Relaxed structures: K2ZnPo2

One point defect at a time was put into K2ZnPo2: K vacancy; Zn vacancy. The perfect cell has 30 atoms. In each cell the atoms and the lattice relaxed.

K2ZnPo2 (Ibam), relaxed in r2SCAN:
{"group": "Ibam", "cell": {"a": 7.447, "b": 14.418, "c": 7.142}, "sites": [["K", "8j", 0.1873, 0.1384, 0], ["Po", "8j", 0.1953, 0.391, 0], ["Zn", "4b", 0, 0.5, 0.25]]}

K2ZnPo2 (Ibam), relaxed in PBEsol:
{"group": "Ibam", "cell": {"a": 7.366, "b": 14.258, "c": 7.084}, "sites": [["K", "8j", 0.1869, 0.1378, 0], ["Po", "8j", 0.1948, 0.3901, 0], ["Zn", "4b", 0, 0.5, 0.25]]}

A neutral K vacancy in K2ZnPo2 (Ibam), 30-atom cell, relaxed in r2SCAN:
29
Lattice="-3.7372 7.2046 -3.5913 -3.6984 -7.1567 -3.5355 -7.4451 -0.0355 14.2633" pbc="T T T"
Zn -7.493 -0.065 -5.405
Po -6.06 1.577 -3.581
K -5.039 -1.95 -3.476
Zn -7.445 0.03 -1.763
K -5.101 2.001 -0.05
K -5.987 -5.162 0.015
Po -6 -1.516 0.014
Po -1.481 1.533 0.007
Po -8.91 1.631 0.017
Po -5.157 5.61 -0.008
Zn -7.452 0.031 1.766
K -5.032 -1.942 3.47
K -6.075 5.217 3.531
K -8.82 -5.158 3.62
Po -8.896 -1.537 3.561
Po -5.986 1.597 3.553
K -9.792 2.014 3.577
Zn -7.426 0.018 5.337
K -9.736 -2.002 7.13
Po -13.358 -1.573 7.145
Po -5.962 -1.554 7.094
Po -8.889 1.572 7.128
K -8.862 5.204 7.11
Po -9.72 -5.635 7.209
K -12.588 2.001 7.182
Zn -7.44 -0.019 8.913
Po -8.861 -1.591 10.669
K -9.808 1.954 10.716
Zn -7.511 -0.128 12.564

A neutral K vacancy in K2ZnPo2 (Ibam), 30-atom cell, relaxed in PBEsol:
29
Lattice="-3.696 7.117 -3.5549 -3.6585 -7.0762 -3.5116 -7.3619 -0.0237 14.1406" pbc="T T T"
Zn -7.409 -0.06 -5.357
Po -6.007 1.582 -3.553
K -4.983 -1.911 -3.448
Zn -7.364 0.026 -1.747
K -5.041 1.967 -0.054
K -5.929 -5.113 0.007
Po -5.926 -1.513 0.012
Po -1.458 1.542 0.007
Po -8.81 1.622 0.015
Po -5.097 5.529 -0.003
Zn -7.369 0.026 1.747
K -4.974 -1.911 3.44
Po -8.794 -1.535 3.531
Po -5.924 1.593 3.517
K -9.689 1.98 3.541
K -6.007 5.164 3.504
K -8.72 -5.109 3.581
Zn -7.343 0.021 5.288
Po -5.898 -1.546 7.034
Po -9.621 -5.553 7.144
K -9.632 -1.967 7.073
Po -13.209 -1.561 7.085
Po -8.787 1.571 7.065
K -12.443 1.975 7.117
K -8.762 5.158 7.059
Zn -7.358 -0.014 8.834
Po -8.763 -1.576 10.583
K -9.706 1.933 10.624
Zn -7.425 -0.111 12.459

A neutral Zn vacancy in K2ZnPo2 (Ibam), 30-atom cell, relaxed in r2SCAN:
{"group": "C2", "cell": {"a": 10.632, "b": 14.476, "c": 15.579, "beta": 105.54}, "sites": [["K", "4c", 0.0395, 0.3945, 0.1441], ["K", "4c", 0.0461, 0.6014, 0.6462], ["K", "4c", 0.1018, 0.0959, 0.6883], ["K", "4c", 0.1065, 0.8875, 0.1612], ["K", "4c", 0.1834, 0.1365, 0.9642], ["K", "4c", 0.2128, 0.881, 0.4762], ["Po", "4c", 0.0184, 0.6464, 0.0998], ["Po", "4c", 0.0418, 0.347, 0.6535], ["Po", "4c", 0.105, 0.8445, 0.6826], ["Po", "4c", 0.1412, 0.1372, 0.1834], ["Po", "4c", 0.2141, 0.1342, 0.4873], ["Po", "4c", 0.2387, 0.89, 0.9808], ["Zn", "2b", 0, 0.2416, 0.5], ["Zn", "4c", 0.1755, 0.7634, 0.8532], ["Zn", "4c", 0.1762, 0.2447, 0.333]]}

A neutral Zn vacancy in K2ZnPo2 (Ibam), 30-atom cell, relaxed in PBEsol:
{"group": "C2", "cell": {"a": 10.52, "b": 14.289, "c": 15.448, "beta": 105.47}, "sites": [["K", "4c", 0.0392, 0.394, 0.1443], ["K", "4c", 0.0455, 0.6012, 0.6465], ["K", "4c", 0.1014, 0.0956, 0.688], ["K", "4c", 0.1062, 0.887, 0.16], ["K", "4c", 0.1821, 0.1396, 0.9628], ["K", "4c", 0.2124, 0.88, 0.4762], ["Po", "4c", 0.0167, 0.6457, 0.0996], ["Po", "4c", 0.0421, 0.347, 0.6536], ["Po", "4c", 0.104, 0.8445, 0.6826], ["Po", "4c", 0.1433, 0.136, 0.1835], ["Po", "4c", 0.2143, 0.1329, 0.487], ["Po", "4c", 0.239, 0.8931, 0.9802], ["Zn", "2b", 0, 0.2407, 0.5], ["Zn", "4c", 0.1749, 0.7635, 0.8536], ["Zn", "4c", 0.1766, 0.2445, 0.3331]]}
